Relaxed structures: Fd-3m YRh2(110) on Im-3m W(110)

1 cell of YRh2(110) on 6 of W(110), with [1-10] along [1-1-1]; the film is strained by +3.4% and +3.4% in the plane and −3.1% along its normal. The learned potential PET-MAD placed the film on the substrate, for up to three pairs of terminations. DFT then relaxed up to 6 Å on each side of the interface, with the rest of the substrate held and the rest of the film rigid, and the same atoms of each slab alone.

The strained slab of Fd-3m YRh2(110) alone (20 Rh and 10 Y atoms), relaxed in r2SCAN+rVV10:
30
Lattice="-5.4713 0 0 0 -7.7376 0 0 0 25.6" pbc="T T F"
Rh -0.451 -4.367 7.159
Rh -3.197 -0.793 7.157
Y -3.194 -3.623 8.1
Y -0.456 -1.548 8.095
Rh -4.563 -6.454 8.427
Rh -1.827 -6.456 8.426
Rh -0.461 -4.487 9.647
Rh -3.195 -0.687 9.646
Y -0.461 -7.4 10.826
Y -3.197 -5.512 10.828
Rh -4.564 -2.586 10.893
Rh -1.828 -2.586 10.893
Rh -0.461 -4.52 12.18
Rh -3.196 -0.653 12.18
Rh -4.566 -6.455 13.462
Rh -1.829 -6.455 13.461
Y -3.196 -3.52 13.462
Y -0.461 -1.65 13.462
Rh -0.461 -4.524 14.816
Rh -3.195 -0.653 14.818
Y -0.457 -7.352 15.915
Y -3.191 -5.555 15.913
Rh -4.563 -2.592 16.039
Rh -1.824 -2.585 16.042
Rh -0.461 -4.436 17.425
Rh -3.196 -0.744 17.426
Rh -4.56 -6.453 18.295
Rh -1.824 -6.464 18.295
Y -3.188 -3.663 18.414
Y -0.453 -1.505 18.416

The interface (20 Rh, 36 W and 10 Y atoms), relaxed in r2SCAN+rVV10:
66
Lattice="-5.4713 0 0 0 -7.7376 0 0 0 38.4" pbc="T T F"
W -4.559 -6.445 6.72
W -1.823 -6.445 6.72
W -5.47 -3.866 6.72
W -2.735 -3.866 6.72
W -3.647 -1.287 6.72
W -0.911 -1.287 6.72
W -5.47 -7.736 8.871
W -2.734 -7.736 8.871
W -3.646 -5.157 8.871
W -0.911 -5.157 8.871
W -4.558 -2.578 8.871
W -1.823 -2.578 8.871
W -4.559 -6.448 11.099
W -1.824 -6.448 11.099
W -2.736 -3.869 11.099
W 0 -3.869 11.099
W -3.647 -1.29 11.099
W -0.912 -1.29 11.099
W -2.744 -7.735 13.326
W -3.647 -5.162 13.332
W -0.916 -5.159 13.328
W -4.558 -2.582 13.333
W -1.827 -2.576 13.331
W -0.009 0 13.34
W -4.588 -6.466 15.566
W -1.829 -6.453 15.61
W -5.469 -3.866 15.556
W -2.724 -3.867 15.555
W -3.661 -1.278 15.577
W -0.92 -1.273 15.555
W -3.719 -5.173 17.711
W -4.566 -2.551 17.74
W -1.787 -2.546 17.726
W -2.754 -7.702 17.784
W -0.904 -5.19 17.818
W -0.038 -0.035 17.963
Rh -2.847 -3.948 19.637
Rh -4.368 -6.358 19.976
Rh -1.669 -6.447 20.014
Y -3.042 -1.312 20.445
Y -0.18 -3.519 20.495
Rh -0.281 -0.547 21.498
Rh -2.939 -4.884 21.89
Y -0.265 -5.656 22.921
Rh -4.352 -2.57 22.913
Rh -1.638 -2.588 22.907
Y -3.014 -7.419 23.06
Rh -0.284 -0.672 24.198
Rh -3.017 -4.423 24.287
Rh -4.377 -6.461 25.495
Rh -1.643 -6.46 25.496
Y -0.274 -3.526 25.496
Y -3.009 -1.656 25.496
Rh -3.008 -4.502 26.738
Rh -0.274 -0.655 26.867
Y -3.01 -7.42 28.025
Y -0.274 -5.543 28.007
Rh -4.401 -2.625 28.104
Rh -1.615 -2.626 28.104
Rh -3.008 -4.567 29.241
Rh -0.27 -0.755 29.507
Rh -4.364 -6.48 30.424
Rh -1.645 -6.476 30.423
Y -3.003 -1.69 30.573
Y -0.267 -3.838 30.752
Rh -2.993 -4.284 31.704

The strained slab of Fd-3m YRh2(110) alone (20 Rh and 10 Y atoms), relaxed in r2SCAN+rVV10:
30
Lattice="-5.4713 0 0 0 -7.7376 0 0 0 25.6" pbc="T T F"
Rh -3.024 -4.248 6.569
Y -0.307 -3.809 7.525
Y -3.038 -1.673 7.707
Rh -4.401 -6.43 7.888
Rh -1.691 -6.425 7.889
Rh -0.311 -0.706 8.873
Rh -3.051 -4.506 9.055
Y -3.05 -7.405 10.234
Rh -4.429 -2.59 10.234
Rh -1.668 -2.59 10.234
Y -0.315 -5.536 10.264
Rh -3.048 -4.522 11.535
Rh -0.314 -0.657 11.514
Rh -4.417 -6.447 12.801
Rh -1.683 -6.446 12.803
Y -0.313 -3.512 12.803
Y -3.049 -1.642 12.803
Rh -3.048 -4.488 14.044
Rh -0.314 -0.641 14.173
Y -3.05 -7.406 15.331
Y -0.313 -5.529 15.313
Rh -4.44 -2.611 15.41
Rh -1.655 -2.612 15.41
Rh -3.048 -4.553 16.547
Rh -0.31 -0.74 16.813
Rh -4.404 -6.466 17.731
Rh -1.685 -6.462 17.729
Y -3.042 -1.675 17.88
Y -0.306 -3.824 18.058
Rh -3.032 -4.269 19.011

The interface (20 Rh, 36 W and 10 Y atoms), relaxed in r2SCAN+rVV10:
66
Lattice="-5.4713 0 0 0 -7.7376 0 0 0 38.4" pbc="T T F"
W -4.559 -6.445 6.866
W -1.823 -6.445 6.866
W -5.47 -3.866 6.866
W -2.735 -3.866 6.866
W -3.647 -1.287 6.866
W -0.911 -1.287 6.866
W -5.47 -7.736 9.018
W -2.734 -7.736 9.018
W -3.646 -5.157 9.018
W -0.911 -5.157 9.018
W -4.558 -2.578 9.018
W -1.823 -2.578 9.018
W -4.559 -6.448 11.245
W -1.824 -6.448 11.245
W -2.736 -3.869 11.245
W 0 -3.869 11.245
W -3.647 -1.29 11.245
W -0.912 -1.29 11.245
W -2.743 -7.731 13.486
W -0.006 -7.734 13.473
W -3.642 -5.162 13.473
W -0.906 -5.165 13.486
W -4.56 -2.579 13.48
W -1.824 -2.579 13.473
W -5.46 -3.879 15.692
W -2.716 -3.885 15.698
W -3.66 -1.279 15.692
W -0.933 -1.273 15.698
W -4.56 -6.448 15.764
W -1.824 -6.448 15.754
W -4.56 -2.579 17.804
W -1.825 -2.579 17.836
W -0.039 -7.713 17.914
W -3.611 -5.182 17.913
W -0.856 -5.082 18.055
W -2.794 -0.075 18.054
Rh -4.562 -6.446 20.024
Rh -1.826 -6.448 20.038
Y -3.137 -3.592 20.434
Y -0.512 -1.566 20.435
Rh -0.428 -4.535 21.371
Rh -3.227 -0.621 21.371
Y -0.459 -7.304 22.784
Y -3.203 -5.588 22.786
Rh -4.562 -2.578 22.796
Rh -1.827 -2.576 22.79
Rh -0.462 -4.568 23.954
Rh -3.196 -0.587 23.954
Rh -4.566 -6.446 25.291
Rh -1.828 -6.447 25.29
Y -3.196 -3.512 25.291
Y -0.46 -1.642 25.291
Rh -0.46 -4.513 26.571
Rh -3.196 -0.643 26.571
Y -0.46 -7.404 27.896
Y -3.196 -5.491 27.895
Rh -4.563 -2.578 27.907
Rh -1.828 -2.579 27.907
Rh -0.46 -4.482 29.122
Rh -3.189 -0.686 29.127
Rh -4.566 -6.448 30.349
Rh -1.826 -6.45 30.35
Y -3.189 -3.653 30.665
Y -0.454 -1.506 30.664
Rh -0.45 -4.324 31.567
Rh -3.196 -0.801 31.573

The strained slab of Fd-3m YRh2(110) alone (20 Rh and 10 Y atoms), relaxed in r2SCAN+rVV10:
30
Lattice="-5.4713 0 0 0 -7.7376 0 0 0 25.6" pbc="T T F"
Y -3.199 -3.674 7.158
Y -0.463 -1.468 7.155
Rh -4.57 -6.442 7.296
Rh -1.835 -6.441 7.296
Rh -0.465 -4.416 8.2
Rh -3.201 -0.731 8.199
Rh -4.568 -2.574 9.564
Rh -1.832 -2.572 9.564
Y -0.468 -7.322 9.653
Y -3.204 -5.561 9.653
Rh -0.466 -4.504 10.806
Rh -3.201 -0.642 10.805
Rh -4.57 -6.442 12.135
Rh -1.833 -6.443 12.134
Y -3.201 -3.507 12.136
Y -0.465 -1.637 12.135
Rh -0.465 -4.509 13.415
Rh -3.2 -0.638 13.416
Y -0.465 -7.399 14.741
Y -3.2 -5.487 14.739
Rh -4.568 -2.573 14.752
Rh -1.833 -2.574 14.751
Rh -0.465 -4.478 15.966
Rh -3.194 -0.682 15.971
Rh -4.571 -6.444 17.194
Rh -1.831 -6.446 17.194
Y -3.193 -3.649 17.51
Y -0.459 -1.502 17.509
Rh -0.455 -4.32 18.412
Rh -3.201 -0.796 18.417
